Relaxed surfaces of LiSnGaS4 (I-4)

Miller indices refer to the conventional cell with roughly a = 5.6 Å, c = 10.1 Å. A slab's termination, or an adsorbate's site, needn't be the most stable one. Unless it was free, the lattice is the bulk crystal's, which may come from another functional.

A (110) slab (8 Ga, 8 Li, 32 S and 8 Sn atoms), relaxed in r2SCAN+rVV10 with the first 22 atoms held:
56
Lattice="7.9244 0 0 0 10.1794 0 0 0 30.1533" pbc="T T F"
Li 0 0 13.096
Sn 3.962 0 13.096
S 1.969 3.705 13.114
S 5.956 3.705 13.077
Sn 0 5.09 13.096
Li 3.962 5.09 13.096
S 1.993 8.794 13.077
S 5.931 8.794 13.114
S 0.019 1.385 15.089
S 3.943 1.385 15.064
Ga 1.981 2.545 15.077
S 3.981 6.475 15.089
S 7.906 6.475 15.064
Ga 5.943 7.635 15.077
S 1.993 3.705 17.039
S 5.956 8.794 17.039
Sn 0 0 17.058
Li 3.962 0 17.058
S 5.931 3.705 17.077
Li 0 5.09 17.058
Sn 3.962 5.09 17.058
S 1.969 8.794 17.077
S 3.53 6.436 7.149
Ga 5.091 7.807 7.758
S 7.179 7.167 8.071
S 5.306 10.003 8.081
S 1.717 3.642 8.895
S 5.742 3.715 9.121
Sn 3.63 4.955 9.093
Li 7.771 5.086 9.192
Sn 7.392 9.384 9.164
S 1.884 9.236 9.289
Li 1.868 1.577 10.037
S 7.558 1.03 10.903
S 3.928 6.52 10.957
S 3.951 1.333 11.137
Ga 5.843 2.559 11.067
Ga 2.011 7.734 11.059
S 0.046 6.527 11.16
S 7.878 1.438 18.993
S 3.973 6.423 19.016
Ga 5.914 2.644 19.095
Ga 2.081 7.649 19.087
S 3.996 1.43 19.196
S 0.366 6.12 19.25
Li 6.056 6.667 20.116
S 6.04 4.146 20.864
Sn 0.532 4.294 20.989
S 2.182 8.805 21.032
Li 0.154 10.176 20.961
Sn 4.294 10.044 21.06
S 6.207 8.732 21.258
S 0.746 2.077 22.082
S 2.619 4.913 22.073
Ga 2.833 2.718 22.395
S 4.395 1.346 23.004

A (100) slab (4 Ga, 4 Li, 16 S and 4 Sn atoms), relaxed in r2SCAN+rVV10:
28
Lattice="5.6034 0 0 0 10.1794 0 0 0 25.4961" pbc="T T F"
S 1.166 6.861 6.966
S 4.248 3.856 7.231
Li 5.378 8.37 8.164
Sn 0.224 5.318 8.362
Ga 3.228 2.99 8.956
S 4.217 1.159 9.696
S 1.428 3.808 9.937
S 4.335 6.594 9.911
S 1.423 8.842 10.024
Sn 2.812 0.093 11.342
Li 2.782 5.325 11.344
Ga 0.009 7.744 11.407
S 1.428 1.534 12.657
S 4.181 3.843 12.717
S 1.374 6.624 12.839
S 4.224 8.932 12.779
Ga 2.793 2.654 14.089
Li 0.02 0.236 14.152
Sn 5.593 5.183 14.154
S 1.379 3.753 15.472
S 4.07 1.504 15.585
S 1.374 8.898 15.559
S 4.188 6.248 15.8
Ga 5.177 8.08 16.54
Sn 2.577 0.229 17.134
Li 3.027 3.28 17.332
S 4.157 8.946 18.265
S 1.636 1.772 18.53

A (100) slab (6 Ga, 6 Li, 24 S and 6 Sn atoms), relaxed in r2SCAN+rVV10 with the first 18 atoms held:
42
Lattice="5.6034 0 0 0 10.1794 0 0 0 31.0995" pbc="T T F"
S 1.379 6.475 12.743
S 4.207 8.794 12.726
S 1.423 1.385 12.753
S 4.198 3.705 12.77
Li 0 0 14.149
Ga 2.802 2.545 14.149
Sn 0 5.09 14.149
S 4.181 1.385 15.545
S 1.406 3.705 15.528
S 4.225 6.475 15.554
S 1.396 8.794 15.572
Sn 2.802 0 16.951
Li 2.802 5.09 16.951
Ga 0 7.635 16.951
S 1.379 6.475 18.347
S 4.207 8.794 18.329
S 1.423 1.385 18.356
S 4.198 3.705 18.373
S 1.194 6.712 6.963
S 4.246 3.724 7.197
Li 5.378 8.21 8.128
Sn 0.224 5.174 8.345
Ga 3.221 2.866 8.921
S 4.216 1.071 9.721
S 1.423 3.662 9.92
S 4.326 6.463 9.865
S 1.401 8.777 9.993
Li 2.814 5.161 11.321
Sn 2.794 10.178 11.345
Ga 0 7.628 11.351
Ga 2.801 2.539 19.749
Li 5.591 0.071 19.778
Sn 0.008 5.088 19.754
S 1.4 3.687 21.106
S 4.079 1.374 21.234
S 1.379 8.752 21.18
S 4.189 6.161 21.379
Ga 5.184 7.956 22.179
Sn 2.578 0.084 22.754
Li 3.027 3.12 22.972
S 4.159 8.814 23.903
S 1.607 1.622 24.137
